Relaxed structures from a DFT study of F on O's site next to N on O's site in HfZrO4 (Pc); polar orthorhombic phase, Hf and Zr in alternate (001) planes, on the O site with 2 Zr at 2.04 to 2.16 Å and 1 Hf at 2.13 Å and the O site with 2 Hf at 2.12 to 2.24 Å and 2 Zr at 2.15 to 2.26 Å

They can include metastable forms, forms that only their symmetry keeps from distorting, and reference structures, such as a clean host or a free molecule. Many lattices were held, and may come from another functional. Learned potentials proposed many of the starting structures, and made any amorphous part.

A supercell with the defect (1 F, 24 Hf, 1 N, 94 O and 24 Zr atoms, charge -2), relaxed in r2SCAN:
144
Lattice="-5.2731 -10.1022 5.0861 -5.25 5.0511 -10.1482 5.2808 -5.0511 -10.1641" pbc="T T T"
Zr -0.168 -1.192 -17.723
O -1.398 -4.85 -16.51
O -1.44 0.152 -16.451
O -0.733 -2.212 -15.925
Hf -2.487 -6.173 -15.211
Hf 0.171 -3.9 -15.239
Hf -2.546 -1.295 -15.108
N -3.915 -5.22 -13.973
O -1.151 -4.933 -14.013
O -3.738 -0.022 -13.971
O -4.259 -2.486 -13.918
O -1.15 0.17 -13.934
F -4.587 -7.906 -13.385
O -1.961 -7.26 -13.429
O 0.731 -2.897 -13.439
O -1.859 -2.195 -13.354
Zr -0.152 -6.22 -12.712
Zr -5.43 -5.973 -12.673
Zr 2.487 -3.871 -12.707
Zr -0.127 -1.206 -12.685
Zr -2.733 1.202 -12.673
Zr -2.698 -8.941 -12.628
Zr -2.985 -3.856 -12.638
O -4.043 -10.297 -11.402
O -1.383 -9.948 -11.415
O 1.248 -5.256 -11.421
O -1.372 -4.851 -11.428
O 3.882 -4.853 -11.411
O -3.997 -0.195 -11.405
O -1.368 0.202 -11.392
O -3.958 -5.385 -11.284
O -3.324 -7.963 -10.855
O -5.986 -7.261 -10.859
O -0.731 -7.28 -10.929
O 1.921 -2.855 -10.899
O -3.31 -2.84 -10.763
O -0.675 -2.162 -10.812
O -3.341 2.204 -10.843
O -5.982 -2.128 -10.717
Hf 0.196 -8.923 -10.184
Hf -2.418 -6.226 -10.158
Hf 2.823 -6.232 -10.164
Hf -5.053 -3.877 -10.213
Hf 0.186 -3.886 -10.167
Hf -5.072 1.166 -10.169
Hf -2.46 -11.288 -10.146
Hf -5.106 -8.928 -10.135
Hf -2.421 -1.152 -10.129
O -3.807 -10.295 -8.875
O -1.19 -9.913 -8.912
O 1.478 -5.215 -8.892
O -1.176 -4.87 -8.89
O -6.456 -4.844 -8.874
O 4.113 -4.837 -8.878
O -3.829 -0.173 -8.882
O -6.454 0.198 -8.895
O -1.197 0.214 -8.871
O -3.813 -5.239 -8.848
O -1.929 -12.282 -8.362
O 0.709 -7.908 -8.441
O -1.924 -7.231 -8.362
O 3.357 -7.219 -8.402
O 0.711 -2.882 -8.351
O -4.564 -7.93 -8.326
O -7.178 -7.205 -8.333
O -4.565 -2.877 -8.311
O -7.244 -2.133 -8.304
O -1.93 -2.145 -8.304
O -4.562 2.197 -8.347
Zr 2.499 -8.931 -7.694
Zr -0.153 -11.287 -7.639
Zr -2.769 -8.907 -7.608
Zr -5.393 -6.207 -7.612
Zr -0.129 -6.244 -7.603
Zr -8.024 -3.852 -7.594
Zr -2.79 -3.861 -7.612
Zr 2.511 -3.842 -7.591
Zr -5.427 -1.2 -7.607
Zr -0.141 -1.196 -7.609
Zr -2.79 1.188 -7.61
O 1.246 -10.298 -6.415
O -1.395 -9.953 -6.366
O -4.017 -10.285 -6.323
O -9.299 -5.255 -6.325
O -4.035 -5.234 -6.307
O 1.187 -5.229 -6.319
O -6.674 -4.866 -6.31
O -1.414 -4.848 -6.332
O -4.041 -0.194 -6.331
O -1.41 0.202 -6.324
O 1.904 -7.887 -6.029
O -0.773 -7.272 -5.874
O -0.719 -12.313 -5.8
O -3.36 -7.904 -5.777
O -5.993 -7.242 -5.776
O -3.348 -2.854 -5.775
O 1.893 -2.821 -5.828
O -5.995 -2.209 -5.8
O -0.711 -2.181 -5.773
O -3.363 2.197 -5.796
O -8.645 -2.864 -5.741
Hf 0.163 -14.024 -5.144
Hf -2.449 -11.276 -5.078
Hf 0.24 -8.953 -5.135
Hf -5.084 -8.936 -5.088
Hf -2.414 -6.221 -5.073
Hf -5.083 -3.859 -5.066
Hf 0.181 -3.889 -5.051
Hf -2.447 -1.172 -5.084
Hf -7.714 -6.217 -5.047
O -1.311 -9.785 -3.864
O -3.867 -10.316 -3.807
O -3.814 -5.254 -3.803
O -9.08 -5.144 -3.793
O -6.431 -4.878 -3.791
O -1.173 -4.896 -3.81
O -3.815 -0.193 -3.81
O -1.2 0.191 -3.809
O -1.892 -12.242 -3.285
O -4.568 -7.939 -3.272
O -4.567 -2.885 -3.265
O 0.715 -2.832 -3.267
O -1.931 -2.173 -3.277
O -7.209 -7.202 -3.239
O -1.912 -7.22 -3.227
Zr -2.75 -3.89 -2.556
Zr -0.151 -1.188 -2.555
Zr -2.819 -8.921 -2.55
Zr -5.394 -6.248 -2.533
Zr -0.116 -6.415 -2.441
O -4.036 -5.23 -1.273
O -1.396 -4.848 -1.254
O -4.057 -10.271 -1.248
O -1.465 -9.916 -1.221
O -3.371 -7.886 -0.719
O -5.99 -7.247 -0.703
O -3.343 -2.857 -0.729
O -0.718 -2.189 -0.734
Hf -2.459 -11.292 0.021
Hf -5.091 -8.927 0.011
Hf -2.467 -6.206 -0.005
O -3.866 -5.245 1.232
O -3.832 -10.272 1.272
O -4.586 -7.947 1.83
